Relaxed structures: P63/mmc Ta4AlC3(0001) on Fm-3m TiC(100)

8 cells of Ta4AlC3(0001) on 7 of TiC(100), with [11-20] along [011]; the film is strained by −0.9% and −1.9% in the plane and +1.6% along its normal. The learned potential PET-MAD placed the film on the substrate, for up to three pairs of terminations. DFT then relaxed up to 6 Å on each side of the interface, with the rest of the substrate held and the rest of the film rigid, and the same atoms of each slab alone.

The interface (8 Al, 66 C, 32 Ta and 42 Ti atoms), relaxed in r2SCAN+rVV10:
148
Lattice="3.0589 0 0 0 21.4123 0 0 0 36" pbc="T T F"
C 3.058 0 6.509
C 3.058 3.059 6.509
C 3.058 6.118 6.509
C 3.058 9.177 6.509
C 3.058 12.236 6.509
C 3.058 15.294 6.509
C 3.058 18.353 6.509
Ti 1.528 1.53 6.61
Ti 1.528 4.589 6.61
Ti 1.528 7.648 6.61
Ti 1.528 10.707 6.61
Ti 1.528 13.766 6.61
Ti 1.528 16.825 6.61
Ti 1.528 19.884 6.61
Ti 3.058 0.002 8.699
C 1.528 1.529 8.683
Ti 3.058 3.061 8.699
C 1.528 4.588 8.683
Ti 3.058 6.12 8.699
C 1.528 7.647 8.683
Ti 3.058 9.178 8.699
C 1.528 10.706 8.683
Ti 3.058 12.237 8.699
C 1.528 13.764 8.683
Ti 3.058 15.296 8.699
C 1.528 16.823 8.683
Ti 3.058 18.355 8.699
C 1.528 19.882 8.683
C 3.059 -0.001 10.836
Ti 1.528 1.532 10.844
C 3.059 3.058 10.836
Ti 1.528 4.591 10.844
C 3.059 6.117 10.836
Ti 1.528 7.649 10.844
C 3.059 9.176 10.836
Ti 1.528 10.708 10.844
C 3.059 12.235 10.836
Ti 1.528 13.767 10.844
C 3.059 15.294 10.836
Ti 1.528 16.826 10.844
C 3.059 18.353 10.836
Ti 1.528 19.885 10.844
C 1.529 1.522 12.996
Ti 3.058 3.062 12.965
C 1.529 4.585 13.004
Ti 3.058 6.114 12.997
Ti 3.058 9.177 13.013
Ti 3.058 12.241 12.997
C 1.529 13.768 13.008
Ti 3.058 15.295 12.971
C 1.529 16.832 12.997
Ti 3.058 18.364 12.961
C 1.529 19.884 12.984
Ti 3.058 21.399 12.958
C 1.529 7.653 13.061
C 1.529 10.702 13.062
Ti 1.529 1.494 15.044
C 3.058 3.006 15.137
Ti 1.529 4.542 15.113
Ti 1.529 7.637 15.149
Ti 1.529 13.816 15.118
C 3.058 15.348 15.141
Ti 1.529 16.858 15.056
C 3.058 18.363 15.138
Ti 1.529 19.886 15.093
C 3.058 21.408 15.142
C 3.058 6.1 15.203
Ti 1.529 10.713 15.152
C 3.058 12.253 15.208
C 3.058 9.177 15.317
Ti 3.058 2.956 17.166
Ti 3.058 5.889 17.233
Ti 3.058 12.454 17.233
Ti 3.058 15.404 17.184
Ti 3.058 18.418 17.178
Ti 3.058 21.343 17.192
C 1.529 4.441 17.338
C 1.529 13.909 17.339
C 1.529 19.888 17.327
Ti 3.058 9.189 17.427
C 1.529 1.476 17.739
C 1.529 16.89 17.691
C 1.529 7.552 18.029
C 1.529 10.789 17.991
Ta 3.058 1.274 19.597
Ta 1.529 3.99 19.563
Ta 1.529 14.359 19.55
Ta 3.058 17.112 19.604
Ta 1.529 19.877 19.55
Ta 3.058 6.758 19.686
Ta 3.058 11.639 19.719
Ta 1.529 9.182 19.77
C 1.529 0.265 20.774
C 3.058 3.02 20.815
C 1.529 5.678 20.849
C 3.058 13.568 20.835
C 1.529 16.231 20.805
C 3.058 18.977 20.801
C 3.058 8.332 21.026
C 1.529 10.948 21.023
Ta 1.529 2.077 22.099
Ta 3.058 4.726 22.13
Ta 3.058 15.409 22.105
Ta 1.529 18.11 22.096
Ta 3.058 20.789 22.089
Ta 1.529 7.384 22.226
Ta 3.058 10.076 22.242
Ta 1.529 12.771 22.167
C 3.058 1.151 23.466
C 1.529 3.824 23.493
C 3.058 6.486 23.522
C 3.058 11.869 23.524
C 1.529 14.539 23.5
C 3.058 17.201 23.471
C 1.529 19.882 23.469
C 1.529 9.172 23.553
Ta 1.53 0.248 24.832
Ta 0 2.925 24.832
Ta 1.53 5.601 24.832
Ta 0 8.278 24.832
Ta 1.53 10.954 24.832
Ta 0 13.631 24.832
Ta 1.53 16.308 24.832
Ta 0 18.984 24.832
C 1.528 2.031 26.132
C 3.057 4.707 26.132
C 1.528 7.384 26.132
C 3.057 10.061 26.132
C 1.528 12.737 26.132
C 3.057 15.414 26.132
C 1.528 18.09 26.132
C 3.057 20.767 26.132
Ta 3.057 1.136 27.354
Ta 1.528 3.812 27.354
Ta 3.057 6.489 27.354
Ta 1.528 9.165 27.354
Ta 3.057 11.842 27.354
Ta 1.528 14.518 27.354
Ta 3.057 17.195 27.354
Ta 1.528 19.872 27.354
Al 1.53 0.24 29.566
Al 0 2.916 29.566
Al 1.53 5.593 29.566
Al 0 8.27 29.566
Al 1.53 10.946 29.566
Al 0 13.623 29.566
Al 1.53 16.299 29.566
Al 0 18.976 29.566

The strained slab of P63/mmc Ta4AlC3(0001) alone (8 Al, 24 C and 32 Ta atoms), relaxed in r2SCAN+rVV10:
64
Lattice="3.0589 0 0 0 21.4123 0 0 0 23.04" pbc="T T F"
Ta 0.001 1.142 6.592
Ta 1.53 3.818 6.592
Ta 0.001 6.495 6.592
Ta 1.53 9.171 6.592
Ta 0.001 11.848 6.592
Ta 1.53 14.524 6.592
Ta 0.001 17.201 6.592
Ta 1.53 19.878 6.592
C 1.53 0.248 7.763
C 0.001 2.925 7.763
C 1.53 5.601 7.763
C 0.001 8.278 7.763
C 1.53 10.954 7.763
C 0.001 13.631 7.763
C 1.53 16.307 7.763
C 0.001 18.984 7.763
Ta 1.53 2.03 9.072
Ta 0.001 4.707 9.072
Ta 1.53 7.384 9.072
Ta 0.001 10.06 9.072
Ta 1.53 12.737 9.072
Ta 0.001 15.413 9.072
Ta 1.53 18.09 9.072
Ta 0.001 20.767 9.072
C 0.001 1.135 10.427
C 1.53 3.811 10.427
C 0.001 6.488 10.427
C 1.53 9.164 10.427
C 0.001 11.841 10.427
C 1.53 14.518 10.427
C 0.001 17.194 10.427
C 1.53 19.871 10.427
Ta 1.531 0.237 11.753
Ta 0.002 2.914 11.753
Ta 1.531 5.59 11.753
Ta 0.002 8.267 11.753
Ta 1.531 10.944 11.753
Ta 0.002 13.62 11.753
Ta 1.531 16.297 11.753
Ta 0.002 18.973 11.753
C 1.529 2.02 13.054
C 0 4.697 13.054
C 1.529 7.373 13.054
C 0 10.05 13.054
C 1.529 12.726 13.054
C 0 15.403 13.054
C 1.529 18.079 13.054
C 0 20.756 13.054
Ta 0 1.125 14.276
Ta 1.529 3.801 14.276
Ta 0 6.478 14.276
Ta 1.529 9.154 14.276
Ta 0 11.831 14.276
Ta 1.529 14.507 14.276
Ta 0 17.184 14.276
Ta 1.529 19.861 14.276
Al 1.531 0.229 16.488
Al 0.002 2.906 16.488
Al 1.531 5.582 16.488
Al 0.002 8.259 16.488
Al 1.531 10.935 16.488
Al 0.002 13.612 16.488
Al 1.531 16.288 16.488
Al 0.002 18.965 16.488
